Relaxed surfaces of Sb3AsS6 (Pmc21)

Miller indices refer to the conventional cell with roughly a = 3.8 Å, b = 11.2 Å, c = 12.0 Å. A slab's termination, or an adsorbate's site, needn't be the most stable one. Unless it was free, the lattice is the bulk crystal's, which may come from another functional.

A (001) slab (2 As, 12 S and 6 Sb atoms), relaxed in r2SCAN+rVV10 with the first 7 atoms held:
20
Lattice="3.7658 0 0 0 11.0605 0 0 0 24.8125" pbc="T T F"
S 1.883 8.887 11.034
Sb 1.883 2.469 11.244
S 0 0.695 11.908
S 1.883 6.089 12.904
Sb 0 7.896 13.629
S 0 3.481 13.922
As 1.883 4.751 14.741
S 1.883 4.989 7.128
Sb 0 3.235 7.888
S 0 7.65 8.038
As 1.883 6.447 8.903
S 1.883 1.475 8.982
Sb 0 10.152 9.952
S 0 4.257 10.086
S 1.883 9.603 14.729
Sb 0 1.084 15.817
S 0 6.796 15.819
S 1.883 2.258 16.96
Sb 1.883 8.668 16.982
S 0 10.353 17.697

A (013) slab (6 As, 36 S and 18 Sb atoms), relaxed in r2SCAN+rVV10 with the first 28 atoms held:
60
Lattice="3.7658 0 0 0 35.1273 0 0 0 27.5627" pbc="T T F"
Sb 1.883 20.914 11.643
Sb 0 7.534 11.719
S 0 19.02 11.689
Sb 1.883 3.91 11.838
Sb 0 14.81 12.048
As 1.883 11.475 12.066
S 1.883 35.073 12.218
Sb 0 33.128 12.31
S 1.883 31.155 12.807
Sb 0 28.593 12.933
S 0 5.368 13.048
S 1.883 8.364 13.163
S 1.883 27.046 13.551
S 1.883 16.05 13.661
S 0 13.066 13.787
S 0 2.075 14.035
As 1.883 0.607 14.392
S 1.883 23.789 14.4
S 0 20.992 14.505
S 0 33.418 14.756
Sb 0 17.982 15.349
S 0 29.468 15.319
Sb 1.883 31.362 15.273
Sb 1.883 14.358 15.468
As 1.883 21.923 15.695
Sb 0 25.258 15.678
S 1.883 10.393 15.848
Sb 0 8.449 15.94
S 1.883 2.241 7.373
S 0 34.462 8.213
Sb 0 3.87 8.432
S 1.883 24.693 8.624
Sb 0 22.778 8.754
As 1.883 0.58 8.966
S 1.883 20.766 9.181
Sb 0 18.191 9.333
S 1.883 16.606 9.742
S 1.883 5.385 9.878
S 0 2.441 10.384
S 0 26.896 10.369
S 1.883 13.347 10.778
As 1.883 25.46 10.777
S 0 10.523 10.887
S 0 22.998 11.169
S 1.883 6.437 16.407
Sb 0 3.748 16.676
S 0 15.826 16.65
S 1.883 18.857 16.764
S 1.883 26.57 17.246
S 1.883 2.191 17.252
S 0 23.579 17.461
S 0 12.55 17.802
As 1.883 11.094 18.008
S 0 8.677 18.377
Sb 1.883 6.629 18.84
S 0 4.749 18.991
Sb 0 28.576 19.028
Sb 1.883 24.961 19.071
S 0 26.406 20.286
S 1.883 29.53 20.343

A (012) slab (6 As, 36 S and 18 Sb atoms), relaxed in r2SCAN+rVV10 with the first 38 atoms held:
60
Lattice="3.7658 0 0 0 24.9449 0 0 0 31.8838" pbc="T T F"
Sb 0 16.149 11.802
Sb 0 20.726 11.846
S 1.883 22.664 12.038
S 1.883 18.702 12.05
Sb 1.883 1.697 12.238
S 1.883 14.528 12.189
S 0 8.4 12.252
Sb 0 5.3 12.648
S 1.883 11.183 12.555
S 0 2.963 13.648
As 1.883 9.148 13.565
Sb 0 12.45 14.033
S 0 24.506 14.145
S 1.883 5.911 14.198
S 0 16.668 14.29
S 0 20.657 14.308
As 1.883 23.002 14.285
Sb 1.883 18.548 14.52
S 0 10.472 15.499
S 1.883 13.442 15.809
Sb 0 1.012 16.914
Sb 0 5.59 16.957
S 1.883 7.527 17.15
S 1.883 3.566 17.162
S 1.883 24.337 17.3
Sb 1.883 11.505 17.35
S 0 18.208 17.363
S 1.883 20.991 17.666
Sb 0 15.108 17.76
As 1.883 18.956 18.676
S 0 12.771 18.759
Sb 0 22.259 19.144
S 0 9.37 19.257
S 1.883 15.719 19.309
S 0 1.531 19.402
S 0 5.521 19.419
As 1.883 7.865 19.396
Sb 1.883 3.412 19.632
S 1.883 0.83 7.567
S 0 22.79 7.812
As 1.883 23.836 8.816
Sb 0 2.246 8.876
S 0 0.508 10.561
S 1.883 3.497 10.568
S 0 20.259 20.577
S 1.883 23.234 20.875
Sb 0 10.662 22.096
Sb 0 15.442 22.085
S 1.883 13.413 22.245
S 1.883 17.411 22.268
S 1.883 9.064 22.498
Sb 1.883 21.329 22.463
Sb 0 -0.001 22.904
S 0 22.617 23.835
S 1.883 0.737 24.352
S 0 11.366 24.541
S 0 15.343 24.525
As 1.883 17.775 24.498
S 0 19.255 24.525
Sb 1.883 13.226 24.682
